Relaxed point defects in Ga4SbAs3 (P-43m)

Each is one defect in a periodic cell, named by the atoms that it adds and removes. Nearby atoms may have rearranged, and its site needn't be the most stable one. Unless it was free, the lattice is the bulk crystal's, which may come from another functional.

Ge in place of one Ga atom (As18Ga23GeSb6, charge -1), loosely relaxed in r2SCAN+rVV10:
48
Lattice="-5.7645 -5.7645 5.7645 -5.7645 5.7645 5.7645 -5.7645 0 -11.5289" pbc="T T T"
Ga -7.292 1.475 -7.259
Ga -10.114 4.345 -7.178
As -8.626 -2.802 -5.916
Sb -5.73 0.009 -5.789
As -8.669 2.862 -5.781
Sb -11.309 -5.555 -5.553
Ga -12.935 4.349 -4.353
Ga -7.255 -1.472 -4.313
Ga -10.041 1.486 -4.279
Ge -9.424 -3.68 -3.681
As -5.787 -2.882 -2.884
As -11.658 -2.817 -2.866
As -8.666 -0.011 -2.885
As -2.843 -0.019 -2.852
As -5.75 2.828 -2.897
As -11.545 2.861 -2.908
Ga -7.283 -4.306 -1.507
Ga -10.1 -1.47 -1.478
Ga -4.281 -1.493 -1.492
Ga -13.034 1.477 -1.545
Ga -7.269 1.471 -1.493
Ga -10.053 4.171 -1.464
As -8.671 -2.885 -0.016
Sb -11.568 0.027 0.029
Sb -5.763 0.006 0.013
As -8.642 2.842 0.039
Ga -9.992 -4.303 1.501
Ga -12.999 -1.579 1.473
Ga -7.279 -1.496 1.471
Ga -10.049 1.48 1.527
Ga -4.271 1.525 1.497
Ga -7.237 4.272 1.499
As -2.881 0.005 2.833
As -5.81 -2.897 2.856
As -14.374 -0.182 2.935
As -8.662 -0.022 2.891
As -5.767 2.897 2.911
Ga -4.311 -1.463 4.174
Ga -7.171 -4.354 4.349
Ga -10.057 -1.516 4.266
Ga -7.266 1.485 4.273
As -8.657 -2.901 5.728
Sb -5.767 -0.011 5.749
Sb -11.513 0.004 5.763
As -8.624 2.911 5.756
Ga -7.33 -1.462 7.214
Ga -10.031 1.52 7.246
As -8.693 -0.003 8.634

Ge in place of one Ga atom (As36Ga47GeSb12, charge +1), relaxed in r2SCAN+rVV10:
96
Lattice="5.7645 11.5289 5.7645 5.7645 5.7645 -11.5289 -5.7645 11.5289 -5.7645" pbc="T T T"
As 0.005 14.405 -14.406
Ga 1.469 15.801 -13.006
As 2.875 8.649 -11.526
Sb 0.002 11.528 -11.524
As -2.875 14.414 -11.525
As 2.888 14.414 -11.525
Sb 0.006 17.292 -11.508
As 2.889 20.178 -11.509
Ga 4.269 10.056 -10.069
Ga 1.489 13.019 -10.038
Ga -1.492 15.802 -10.033
Ga 4.275 15.81 -10.034
Ga 1.495 18.788 -10.023
Ga 4.281 21.578 -10.026
As -2.875 11.53 -8.652
As 2.879 5.766 -8.641
As 0.005 8.65 -8.64
As 5.775 8.656 -8.637
As 2.897 11.526 -8.641
As 0.003 14.413 -8.634
As 5.77 14.414 -8.641
As 2.888 17.291 -8.637
As 0.006 20.176 -8.639
As 5.768 20.175 -8.639
As 2.888 23.058 -8.637
Ga 1.5 10.039 -7.258
Ga -1.473 12.994 -7.26
Ga 4.282 13.026 -7.251
Ga 7.255 15.814 -7.253
Ga 7.252 21.581 -7.259
Ga 4.272 7.231 -7.24
Ga 7.295 10.057 -7.242
Ga 1.495 15.808 -7.246
Ga 4.277 18.789 -7.248
Ga 1.495 21.571 -7.25
Ga 4.275 24.551 -7.246
Sb 0.006 5.763 -5.763
As -2.876 8.64 -5.761
As 2.896 8.648 -5.762
Sb 0.024 11.527 -5.76
Sb 5.773 11.524 -5.768
As -2.87 14.42 -5.756
As 2.891 14.411 -5.76
As 8.653 14.417 -5.762
Sb -0.001 17.287 -5.757
Sb 5.769 17.294 -5.758
As 2.884 20.173 -5.758
Ga 1.495 7.254 -4.278
Ga -1.474 10.036 -4.3
Ga 4.285 10.044 -4.272
Ge -4.279 13.011 -4.282
Ga 1.51 13.023 -4.271
Ga 7.264 13.021 -4.271
Ga 4.282 15.806 -4.272
Ga 1.496 18.786 -4.267
Ga 7.25 18.79 -4.27
Ga 4.281 21.567 -4.277
Ga -1.474 15.821 -4.235
Ga 10.027 15.797 -4.243
As 0.005 2.886 -2.891
As -2.875 5.765 -2.877
As 2.891 5.761 -2.869
As 0.006 8.65 -2.879
As -2.861 11.533 -2.864
As 2.895 11.527 -2.878
As 0.023 14.414 -2.876
As 5.773 14.409 -2.881
As -2.869 17.313 -2.87
As 2.895 17.294 -2.879
As 0.005 20.182 -2.876
Ga 1.463 4.292 -1.497
Ga -1.491 7.264 -1.494
Ga 4.281 7.26 -1.484
Ga 1.499 10.045 -1.492
Ga 4.284 13.024 -1.489
Ga -1.466 13.061 -1.469
Ga 1.508 15.815 -1.486
Ga 7.255 15.804 -1.485
Ga -1.471 18.794 -1.473
Ga 4.286 18.786 -1.492
Ga 1.524 21.562 -1.503
Sb 0.006 5.783 0.005
As 2.89 8.649 0.003
Sb 0.004 11.523 0.002
Sb 5.773 11.529 0.004
As 2.892 14.41 0.002
Sb 0.011 17.287 0.01
Ga 1.497 7.272 1.495
Ga 4.279 10.049 1.488
Ga 1.492 13.034 1.49
Ga 7.26 13.025 1.484
Ga 4.272 15.816 1.485
Ga 1.495 18.784 1.494
As 2.888 11.53 2.886
Ga 4.262 13.059 4.26
Sb 5.747 11.512 5.747

Ge in place of one Ga atom (As18Ga23GeSb6, charge +1), relaxed in HSE06:
48
Lattice="-5.7645 -5.7645 5.7645 -5.7645 5.7645 5.7645 -5.7645 0 -11.5289" pbc="T T T"
Ga -7.254 -1.487 -10.002
As -8.647 0.001 -8.628
Ga -7.251 1.468 -7.234
Sb -11.522 0.016 -5.757
As -8.635 2.89 -5.76
As -8.636 -2.878 -5.744
Sb -5.759 0 -5.743
Ge -10.039 -4.277 -4.276
Ga -10.029 1.492 -4.267
Ga -7.234 -1.478 -4.228
As -11.511 -2.878 -2.872
As -14.401 0.001 -2.885
As -8.631 0.021 -2.869
As -2.87 0.015 -2.865
As -11.523 2.887 -2.869
Ga -7.232 -4.233 -1.472
Ga -15.774 -1.486 -1.49
Ga -9.993 -1.478 -1.478
Ga -4.263 -1.468 -1.472
Ga -13.005 1.466 -1.488
Ga -7.237 1.507 -1.472
Ga -10.051 4.28 -1.474
As -8.636 -2.875 0.021
Sb -11.507 0.001 -0.002
Sb -5.757 0.013 0.014
Sb -0.003 -0.001 0.003
As -8.631 2.905 0.003
Ga -10.035 -4.264 1.509
Ga -12.998 -1.483 1.474
Ga -7.243 -1.47 1.503
Ga -10.019 1.501 1.487
Ga -4.277 1.5 1.507
Ga -7.244 4.299 1.501
As -11.526 -2.864 2.893
As -5.755 -2.879 2.883
As -14.4 0.021 2.889
As -8.635 0.016 2.891
As -11.502 2.891 2.893
As -5.762 2.903 2.898
Ga -7.255 -4.237 4.28
Ga -10.033 -1.47 4.277
Ga -4.297 -1.483 4.283
Ga -7.247 1.505 4.284
As -8.652 -2.874 5.774
Sb -11.524 0.011 5.764
As -8.63 2.901 5.772
Ga -7.248 -1.482 7.233
Ga -10.028 1.501 7.247

Ge in place of one Ga atom (As18Ga23GeSb6, atomic moments summing to 0.5 μB), relaxed in HSE06:
48
Lattice="-5.7645 -5.7645 5.7645 -5.7645 5.7645 5.7645 -5.7645 0 -11.5289" pbc="T T T"
Ga -7.228 -1.466 -10.013
Ga -7.259 1.494 -7.238
As -8.634 -2.824 -5.825
Sb -11.526 0.009 -5.757
Sb -5.748 0.005 -5.765
Sb -11.496 -5.722 -5.732
As -8.639 2.885 -5.747
Ga -7.247 -1.474 -4.275
Ga -10.033 1.489 -4.268
Ge -9.976 -4.228 -4.212
As -5.767 -2.874 -2.875
As -11.595 -2.823 -2.868
As -8.638 0.005 -2.875
As -2.854 -0.002 -2.867
As -11.51 2.885 -2.871
As -5.732 2.857 -2.873
Ga -7.247 -4.283 -1.484
Ga -15.781 -1.464 -1.464
Ga -10.042 -1.477 -1.487
Ga -4.268 -1.481 -1.483
Ga -13.006 1.493 -1.49
Ga -7.242 1.491 -1.477
Ga -10.024 4.242 -1.449
As -8.647 -2.879 -0.006
Sb -11.526 0.004 0.012
Sb -5.753 0.008 0.011
As -8.63 2.865 0.032
Ga -10.009 -4.29 1.498
Ga -12.971 -1.528 1.5
Ga -7.263 -1.471 1.486
Ga -10.036 1.487 1.51
Ga -4.266 1.515 1.488
Ga -7.231 4.278 1.503
As -5.775 -2.861 2.879
As -14.355 -0.099 2.931
As -8.64 0.011 2.9
As -2.876 0.029 2.874
As -5.744 2.899 2.906
Ga -4.288 -1.453 4.241
Ga -7.238 -4.25 4.294
Ga -10.038 -1.478 4.277
Ga -7.244 1.506 4.288
As -8.646 -2.864 5.762
Sb -11.517 0.009 5.774
As -8.628 2.907 5.778
Ga -7.292 -1.446 7.25
Ga -10.044 1.523 7.257
As -8.664 0.041 8.656

Ge in place of one Ga atom (As18Ga23GeSb6, charge -1), relaxed in HSE06:
48
Lattice="-5.7645 -5.7645 5.7645 -5.7645 5.7645 5.7645 -5.7645 0 -11.5289" pbc="T T T"
Ga -7.292 1.472 -7.257
As -8.639 -2.815 -5.91
Sb -5.736 0.009 -5.788
As -8.674 2.868 -5.785
Sb -11.289 -5.534 -5.532
Ga -7.257 -1.477 -4.319
Ga -10.045 1.489 -4.281
Ge -9.415 -3.666 -3.669
As -5.789 -2.883 -2.885
As -11.655 -2.83 -2.875
As -8.666 -0.013 -2.89
As -2.845 -0.015 -2.852
As -5.747 2.833 -2.895
As -11.55 2.869 -2.911
Ga -7.281 -4.31 -1.507
Ga -10.101 -1.475 -1.484
Ga -4.28 -1.495 -1.491
Ga -13.032 1.475 -1.54
Ga -7.265 1.468 -1.494
Ga -10.057 4.179 -1.464
As -8.67 -2.885 -0.02
Sb -11.565 0.022 0.025
Sb -5.764 0.002 0.009
As -8.643 2.842 0.035
Ga -9.997 -4.304 1.494
Ga -13 -1.573 1.471
Ga -7.273 -1.498 1.471
Ga -10.054 1.477 1.521
Ga -4.275 1.517 1.487
Ga -7.238 4.272 1.496
As -2.876 0.002 2.827
As -5.809 -2.902 2.865
As -14.386 -0.17 2.923
As -8.657 -0.018 2.89
As -5.762 2.897 2.908
Ga -4.311 -1.46 4.18
Ga -10.055 -1.51 4.272
Ga -7.258 1.487 4.277
Ga -7.159 -4.371 4.36
Ga -4.366 4.356 4.363
As -8.649 -2.907 5.726
Sb -11.519 0.003 5.764
Sb -5.767 -0.011 5.754
As -8.625 2.908 5.762
Ga -7.328 -1.462 7.216
Ga -10.039 1.512 7.246
Ga -7.159 4.359 7.16
As -8.698 -0.006 8.641

Ru in place of one Ga atom (As18Ga23RuSb6, charge -1), loosely relaxed in r2SCAN+rVV10:
48
Lattice="-5.7645 -5.7645 5.7645 -5.7645 5.7645 5.7645 -5.7645 0 -11.5289" pbc="T T T"
Ga -7.196 -1.422 -10.052
As -8.655 -0.027 -8.612
Ga -10.013 -1.579 -7.233
Ga -7.371 1.488 -7.148
As -8.538 -3.026 -5.83
Sb -5.768 -0.006 -5.774
Sb -11.512 -0.065 -5.746
As -8.702 2.907 -5.708
Sb -11.399 -5.586 -5.625
Ga -7.242 -1.548 -4.314
Ga -10.034 1.466 -4.268
Ru -10.019 -3.979 -4.238
Ga -13.026 -1.554 -4.249
As -8.652 -0.063 -2.899
As -2.851 -0.015 -2.865
As -11.476 2.905 -2.936
As -5.797 2.883 -2.912
As -11.643 -3.014 -2.798
Ga -12.927 1.493 -1.606
Ga -10.01 4.347 -1.558
Ga -7.288 -4.28 -1.534
Ga -10.067 -1.563 -1.506
Ga -4.249 -1.502 -1.483
Ga -7.266 1.465 -1.514
Ga -15.828 -1.415 -1.424
As -8.637 -2.898 0.006
Sb -11.528 -0.016 -0.036
Sb -5.755 0.003 -0.001
As -8.651 2.894 -0.037
Ga -10.031 -4.29 1.496
Ga -7.255 -1.488 1.487
Ga -13.066 -1.426 1.504
Ga -10.046 1.485 1.465
Ga -4.27 1.485 1.525
Ga -7.244 4.251 1.485
As -14.527 0.161 2.744
As -5.775 -2.898 2.869
As -8.654 -0.002 2.882
As -11.507 2.878 2.89
As -5.76 2.898 2.925
Ga -7.227 -4.283 4.307
Ga -10.061 -1.511 4.264
Ga -7.237 1.457 4.295
Sb -11.545 0.002 5.741
As -8.669 -2.893 5.759
As -8.597 2.896 5.779
Ga -10.025 1.49 7.244
As -8.639 -0.013 8.635

Ru in place of one Ga atom (As18Ga23RuSb6, charge +1), loosely relaxed in r2SCAN+rVV10:
48
Lattice="-5.7645 -5.7645 5.7645 -5.7645 5.7645 5.7645 -5.7645 0 -11.5289" pbc="T T T"
Ga -7.254 -1.493 -10.008
Ga -7.272 1.444 -7.234
Ga -10.034 4.274 -7.232
Sb -5.763 -0.026 -5.753
As -8.662 2.856 -5.767
Sb -11.46 -5.692 -5.676
As -8.674 -2.919 -5.727
Ga -10.052 1.46 -4.268
Ru -9.994 -4.232 -4.226
Ga -7.267 -1.505 -4.237
As -11.51 -2.934 -2.912
As -8.649 -0.006 -2.868
As -11.548 2.86 -2.878
As -5.788 2.871 -2.876
As -2.87 -0.01 -2.848
Ga -7.268 -4.261 -1.492
Ga -10.012 -1.521 -1.491
Ga -4.277 -1.482 -1.467
Ga -13.037 1.446 -1.504
Ga -7.263 1.487 -1.475
Ga -10.071 4.24 -1.486
As -8.653 -2.905 0.019
Sb -11.54 -0.029 -0.012
Sb -5.779 0 0.021
As -8.65 2.884 0.006
Ga -10.04 -4.289 1.517
Ga -13.028 -1.524 1.465
Ga -7.275 -1.492 1.5
Ga -10.053 1.482 1.485
Ga -4.292 1.491 1.521
Ga -7.261 4.28 1.504
As -14.456 0.025 2.848
As -5.788 -2.904 2.876
As -8.667 -0.004 2.884
As -2.896 -0.023 2.894
As -11.52 2.879 2.898
As -5.783 2.896 2.911
Ga -7.261 -4.26 4.302
Ga -10.06 -1.494 4.265
Ga -4.324 -1.512 4.269
Ga -7.277 1.486 4.275
As -8.687 -2.893 5.765
Sb -11.55 -0.007 5.757
Sb -5.787 -0.014 5.766
As -8.636 2.894 5.77
Ga -7.282 -1.511 7.234
Ga -10.051 1.496 7.242
As -8.676 -0.02 8.636

Ru in place of one Ga atom (As18Ga23RuSb6, charge +3), loosely relaxed in r2SCAN+rVV10:
48
Lattice="-5.7645 -5.7645 5.7645 -5.7645 5.7645 5.7645 -5.7645 0 -11.5289" pbc="T T T"
Ga -7.264 -1.473 -10.022
Ga -7.283 1.461 -7.269
As -8.668 -2.909 -5.761
Sb -5.755 -0.015 -5.781
As -8.65 2.857 -5.777
Sb -11.399 -5.646 -5.661
Ga -10.035 1.48 -4.27
Ru -9.927 -4.208 -4.222
Ga -7.241 -1.473 -4.226
As -11.444 -2.946 -2.908
As -8.641 0.001 -2.873
As -2.866 0 -2.861
As -11.531 2.892 -2.912
As -5.762 2.881 -2.874
Ga -7.24 -4.266 -1.508
Ga -15.791 -1.478 -1.471
Ga -9.968 -1.515 -1.485
Ga -4.254 -1.481 -1.49
Ga -13.001 1.474 -1.515
Ga -7.273 1.508 -1.487
Ga -10.061 4.247 -1.504
As -8.628 -2.932 0.011
Sb -11.502 -0.017 -0.02
Sb -5.77 -0.021 0.003
As -8.637 2.915 0.008
Ga -12.993 -1.532 1.438
Ga -10.036 -4.281 1.515
Ga -7.291 -1.495 1.496
Ga -10.01 1.507 1.49
Ga -4.313 1.506 1.496
Ga -7.246 4.293 1.504
As -14.427 -0.008 2.827
As -5.744 -2.909 2.888
As -8.654 -0.003 2.891
As -2.893 -0.003 2.868
As -11.514 2.883 2.875
As -5.771 2.915 2.908
Ga -7.278 -4.233 4.283
Ga -10.032 -1.486 4.277
Ga -4.309 -1.465 4.253
Ga -7.253 1.508 4.268
As -8.615 2.909 5.744
As -8.675 -2.892 5.782
Sb -11.526 -0.006 5.764
Sb -5.778 -0.014 5.773
Ga -7.275 -1.499 7.244
Ga -10.016 1.525 7.23
As -8.659 -0.015 8.645

Ru in place of one Ga atom (As18Ga23RuSb6, charge -3), loosely relaxed in r2SCAN+rVV10:
48
Lattice="-5.7645 -5.7645 5.7645 -5.7645 5.7645 5.7645 -5.7645 0 -11.5289" pbc="T T T"
Ga -7.189 -1.423 -10.085
Ga -9.971 -1.495 -7.306
Ga -7.291 1.552 -7.271
As -8.713 -2.952 -5.807
Sb -11.518 -0.071 -5.759
Sb -5.761 -0.009 -5.835
As -8.678 2.893 -5.748
Sb -11.381 -5.571 -5.607
Ga -7.293 -1.518 -4.372
Ga -10.057 1.498 -4.292
Ru -9.929 -4.13 -4.157
Ga -13.061 -1.487 -4.204
As -11.579 -2.978 -2.969
As -5.806 -2.898 -2.903
As -2.85 -0.052 -2.875
As -8.67 -0.036 -2.915
As -5.751 2.809 -2.897
As -11.516 2.89 -2.913
Ga -10.121 -1.544 -1.551
Ga -7.315 -4.332 -1.539
Ga -4.28 -1.54 -1.514
Ga -7.271 1.431 -1.503
Ga -13.036 1.559 -1.519
Ga -9.971 4.251 -1.521
Ga -15.832 -1.404 -1.418
As -8.669 -2.896 -0.029
Sb -11.589 -0.026 -0.029
Sb -5.745 -0.02 -0.004
As -8.658 2.809 0.022
Ga -10.021 -4.338 1.47
Ga -13.039 -1.519 1.543
Ga -7.286 -1.495 1.467
Ga -10.089 1.442 1.487
Ga -4.251 1.518 1.474
Ga -7.255 4.206 1.489
As -14.479 -0.004 2.799
As -2.868 0.032 2.842
As -5.802 -2.86 2.869
As -8.671 -0.014 2.884
As -5.746 2.881 2.912
Ga -7.212 -4.305 4.319
Ga -10.062 -1.526 4.259
Ga -7.238 1.445 4.29
As -8.646 -2.86 5.747
Sb -11.552 -0.019 5.756
As -8.631 2.873 5.757
Ga -10.078 1.507 7.258
As -8.681 0.052 8.654

Ru in place of one Ga atom (As18Ga23RuSb6, charge -2, atomic moments summing to 0.7 μB), loosely relaxed in r2SCAN+rVV10:
48
Lattice="-5.7645 -5.7645 5.7645 -5.7645 5.7645 5.7645 -5.7645 0 -11.5289" pbc="T T T"
Ga -7.182 -1.402 -10.062
As -8.647 0.015 -8.642
Ga -9.992 -1.53 -7.267
Ga -7.342 1.521 -7.184
As -8.607 -2.974 -5.839
Sb -5.759 -0.002 -5.795
Sb -11.507 -0.061 -5.745
As -8.687 2.917 -5.711
Sb -11.395 -5.555 -5.628
Ga -7.258 -1.533 -4.336
Ga -10.039 1.489 -4.273
Ru -9.995 -4.008 -4.21
Ga -13.042 -1.517 -4.23
As -11.636 -2.98 -2.856
As -14.41 0.025 -2.879
As -8.656 -0.046 -2.903
As -2.855 -0.02 -2.873
As -11.479 2.915 -2.921
As -5.772 2.861 -2.896
Ga -12.957 1.531 -1.567
Ga -7.289 -4.311 -1.523
Ga -10.089 -1.546 -1.518
Ga -4.255 -1.511 -1.491
Ga -7.264 1.458 -1.505
Ga -9.967 4.321 -1.536
Ga -15.825 -1.396 -1.414
As -8.645 -2.892 -0.008
Sb -11.551 -0.013 -0.02
Sb -5.746 0.002 0.002
As -8.645 2.864 -0.001
Ga -10.031 -4.295 1.486
Ga -7.265 -1.483 1.479
Ga -10.058 1.476 1.481
Ga -4.258 1.515 1.503
Ga -7.241 4.242 1.495
Ga -13.056 -1.447 1.551
As -14.507 0.115 2.776
As -5.784 -2.87 2.87
As -8.653 0.002 2.888
As -11.531 2.877 2.888
As -5.748 2.9 2.928
Ga -7.224 -4.29 4.303
Ga -10.057 -1.504 4.267
Ga -7.23 1.459 4.301
As -8.653 -2.87 5.751
Sb -11.532 0.005 5.764
As -8.599 2.899 5.779
Ga -10.035 1.51 7.261

Ru in place of one Ga atom (As18Ga23RuSb6, atomic moments summing to 0.7 μB), loosely relaxed in r2SCAN+rVV10:
48
Lattice="-5.7645 -5.7645 5.7645 -5.7645 5.7645 5.7645 -5.7645 0 -11.5289" pbc="T T T"
Ga -7.236 -1.466 -10.023
As -8.664 -0.03 -8.617
Ga -10.055 -1.549 -7.235
Ga -7.326 1.464 -7.191
As -8.605 -2.98 -5.776
Sb -5.77 -0.017 -5.76
Sb -11.444 -5.656 -5.652
Sb -11.539 -0.043 -5.746
As -8.686 2.874 -5.734
Ga -7.258 -1.53 -4.276
Ga -10.048 1.461 -4.263
Ru -10.015 -4.13 -4.219
As -11.602 -2.966 -2.851
As -8.657 -0.041 -2.883
As -2.865 -0.018 -2.852
As -11.518 2.876 -2.902
As -5.794 2.868 -2.889
Ga -7.279 -4.271 -1.51
Ga -10.052 -1.544 -1.501
Ga -4.269 -1.495 -1.468
Ga -12.986 1.465 -1.548
Ga -7.274 1.47 -1.493
Ga -10.048 4.29 -1.52
Ga -15.817 -1.459 -1.441
As -8.655 -2.904 0.01
Sb -11.536 -0.025 -0.017
Sb -5.776 -0.003 0.015
As -8.656 2.887 -0.013
Ga -10.037 -4.294 1.51
Ga -13.042 -1.491 1.485
Ga -7.274 -1.497 1.498
Ga -10.054 1.481 1.48
Ga -4.287 1.482 1.528
Ga -7.256 4.26 1.5
As -14.476 0.071 2.801
As -5.789 -2.902 2.882
As -8.666 -0.006 2.888
As -11.517 2.878 2.897
As -5.774 2.892 2.923
Ga -7.252 -4.275 4.31
Ga -10.065 -1.507 4.269
Ga -7.261 1.469 4.291
As -8.685 -2.898 5.768
Sb -11.554 -0.006 5.753
As -8.625 2.889 5.782
Ga -7.291 -1.527 7.262
Ga -10.049 1.491 7.251
As -8.669 -0.014 8.644

Ru in place of one Ga atom (As18Ga23RuSb6, charge +2, atomic moments summing to 0.7 μB), loosely relaxed in r2SCAN+rVV10:
48
Lattice="-5.7645 -5.7645 5.7645 -5.7645 5.7645 5.7645 -5.7645 0 -11.5289" pbc="T T T"
Ga -7.285 -1.491 -9.998
Ga -7.29 1.445 -7.239
Ga -10.033 4.274 -7.24
Sb -5.766 -0.019 -5.763
As -8.668 2.858 -5.767
Sb -11.434 -5.681 -5.662
As -8.68 -2.915 -5.741
Ga -10.052 1.46 -4.266
Ru -9.965 -4.232 -4.218
Ga -7.263 -1.496 -4.225
As -11.478 -2.94 -2.912
As -8.647 -0.002 -2.865
As -11.541 2.877 -2.893
As -5.781 2.868 -2.873
As -2.877 -0.016 -2.849
Ga -7.262 -4.255 -1.494
Ga -9.993 -1.519 -1.485
Ga -4.281 -1.483 -1.471
Ga -13.024 1.448 -1.516
Ga -7.264 1.49 -1.472
Ga -10.074 4.233 -1.479
As -8.65 -2.916 0.022
Sb -11.53 -0.026 -0.018
Sb -5.783 -0.012 0.021
As -8.649 2.884 0.01
Ga -10.043 -4.291 1.519
Ga -13.01 -1.537 1.45
Ga -7.286 -1.499 1.507
Ga -10.044 1.482 1.488
Ga -4.313 1.491 1.519
Ga -7.265 4.278 1.506
As -14.448 -0.005 2.847
As -5.774 -2.912 2.884
As -8.668 -0.008 2.889
As -2.911 -0.012 2.892
As -11.519 2.876 2.889
As -5.79 2.9 2.914
Ga -7.289 -4.244 4.287
Ga -10.053 -1.496 4.269
Ga -4.332 -1.496 4.27
Ga -7.281 1.49 4.273
As -8.696 -2.899 5.779
Sb -11.55 -0.016 5.755
Sb -5.795 -0.017 5.777
As -8.637 2.898 5.761
Ga -7.293 -1.511 7.239
Ga -10.048 1.499 7.234
As -8.68 -0.014 8.637

Ru in place of one Ga atom (As18Ga23RuSb6, charge +1), loosely relaxed in HSE06:
48
Lattice="-5.7645 -5.7645 5.7645 -5.7645 5.7645 5.7645 -5.7645 0 -11.5289" pbc="T T T"
Ga -7.247 -1.487 -10.01
Ga -7.271 1.439 -7.233
Ga -10.038 4.281 -7.225
As -8.66 2.859 -5.766
Sb -11.444 -5.685 -5.659
As -8.685 -2.93 -5.729
Sb -5.776 -0.029 -5.744
Ga -10.053 1.46 -4.271
Ru -9.997 -4.231 -4.231
Ga -7.277 -1.513 -4.236
As -11.509 -2.947 -2.92
As -8.648 -0.002 -2.867
As -2.868 -0.004 -2.851
As -11.546 2.861 -2.877
As -5.785 2.876 -2.879
Ga -7.277 -4.261 -1.499
Ga -10.014 -1.525 -1.5
Ga -4.278 -1.482 -1.47
Ga -13.031 1.443 -1.498
Ga -7.257 1.488 -1.472
Ga -10.079 4.25 -1.481
As -8.654 -2.901 0.017
Sb -11.532 -0.033 -0.017
Sb -5.776 -0.004 0.016
As -8.655 2.884 0.004
Ga -10.045 -4.291 1.509
Ga -13.025 -1.516 1.461
Ga -7.269 -1.489 1.5
Ga -10.055 1.477 1.483
Ga -4.297 1.487 1.514
Ga -7.261 4.282 1.5
As -14.472 0.025 2.836
As -5.784 -2.905 2.879
As -8.666 -0.004 2.889
As -2.897 -0.023 2.893
As -11.524 2.877 2.896
As -5.781 2.898 2.91
Ga -7.247 -4.267 4.311
Ga -10.062 -1.491 4.275
Ga -4.328 -1.507 4.276
Ga -7.272 1.488 4.281
As -8.679 -2.896 5.767
Sb -11.558 0.001 5.754
Sb -5.787 -0.009 5.767
As -8.638 2.895 5.776
Ga -7.272 -1.51 7.23
Ga -10.051 1.487 7.241
As -8.669 -0.023 8.641

Ru in place of one Ga atom (As18Ga23RuSb6, atomic moments summing to 0.8 μB), loosely relaxed in HSE06:
48
Lattice="-5.7645 -5.7645 5.7645 -5.7645 5.7645 5.7645 -5.7645 0 -11.5289" pbc="T T T"
Ga -7.229 -1.458 -10.027
As -8.669 -0.031 -8.618
Ga -10.055 -1.551 -7.23
Ga -7.331 1.457 -7.181
As -8.602 -2.992 -5.787
Sb -5.778 -0.025 -5.755
Sb -11.54 -0.044 -5.75
As -8.69 2.881 -5.732
Sb -11.424 -5.649 -5.628
Ga -7.268 -1.537 -4.277
Ga -10.053 1.458 -4.269
Ru -10.019 -4.115 -4.221
As -8.659 -0.039 -2.881
As -2.864 -0.007 -2.852
As -11.514 2.881 -2.902
As -5.788 2.87 -2.89
As -11.613 -2.977 -2.845
Ga -7.29 -4.281 -1.518
Ga -10.057 -1.55 -1.505
Ga -4.272 -1.493 -1.472
Ga -12.974 1.457 -1.547
Ga -7.269 1.47 -1.49
Ga -10.048 4.299 -1.518
Ga -15.826 -1.45 -1.435
As -8.652 -2.903 0.008
Sb -11.528 -0.029 -0.017
Sb -5.772 -0.002 0.01
As -8.66 2.888 -0.013
Ga -10.043 -4.298 1.499
Ga -13.037 -1.485 1.483
Ga -7.268 -1.493 1.494
Ga -10.056 1.478 1.481
Ga -4.29 1.479 1.52
Ga -7.257 4.267 1.497
As -14.489 0.067 2.782
As -5.788 -2.903 2.884
As -8.664 -0.006 2.891
As -11.524 2.875 2.897
As -5.774 2.894 2.92
Ga -7.233 -4.286 4.324
Ga -10.068 -1.5 4.279
Ga -7.258 1.47 4.297
As -8.677 -2.898 5.766
Sb -11.56 0.003 5.754
As -8.629 2.892 5.785
Ga -7.281 -1.528 7.263
Ga -10.051 1.486 7.25
As -8.665 -0.017 8.646

Ru in place of one Ga atom (As18Ga23RuSb6, charge -1), relaxed in HSE06:
48
Lattice="-5.7645 -5.7645 5.7645 -5.7645 5.7645 5.7645 -5.7645 0 -11.5289" pbc="T T T"
Ga -7.186 -1.411 -10.059
As -8.656 -0.026 -8.616
Ga -10.004 -1.581 -7.231
Ga -7.369 1.476 -7.14
As -8.535 -3.043 -5.846
Sb -5.767 -0.013 -5.766
Sb -11.512 -0.071 -5.748
As -8.701 2.908 -5.708
Sb -11.377 -5.57 -5.605
Ga -7.25 -1.56 -4.323
Ga -10.038 1.461 -4.275
Ru -10.02 -3.951 -4.24
Ga -13.019 -1.557 -4.243
As -8.655 -0.067 -2.902
As -2.853 -0.01 -2.863
As -11.474 2.904 -2.938
As -5.8 2.889 -2.909
As -11.65 -3.028 -2.792
Ga -12.916 1.479 -1.608
Ga -10.013 4.354 -1.56
Ga -7.295 -4.291 -1.541
Ga -10.077 -1.569 -1.509
Ga -4.256 -1.499 -1.48
Ga -7.267 1.462 -1.512
Ga -15.831 -1.405 -1.416
As -8.64 -2.901 0.003
Sb -11.523 -0.019 -0.03
Sb -5.757 0.005 0.002
As -8.653 2.9 -0.039
Ga -10.039 -4.289 1.494
Ga -7.253 -1.492 1.485
Ga -13.072 -1.416 1.506
Ga -10.045 1.486 1.462
Ga -4.271 1.488 1.521
Ga -7.242 4.259 1.484
As -14.544 0.165 2.733
As -5.773 -2.899 2.874
As -8.652 -0.002 2.881
As -11.511 2.875 2.888
As -5.758 2.904 2.927
Ga -7.212 -4.295 4.32
Ga -10.06 -1.506 4.268
Ga -7.232 1.456 4.299
Sb -11.547 0.006 5.739
As -8.662 -2.893 5.758
As -8.597 2.9 5.779
Ga -10.03 1.49 7.24
As -8.641 -0.013 8.63
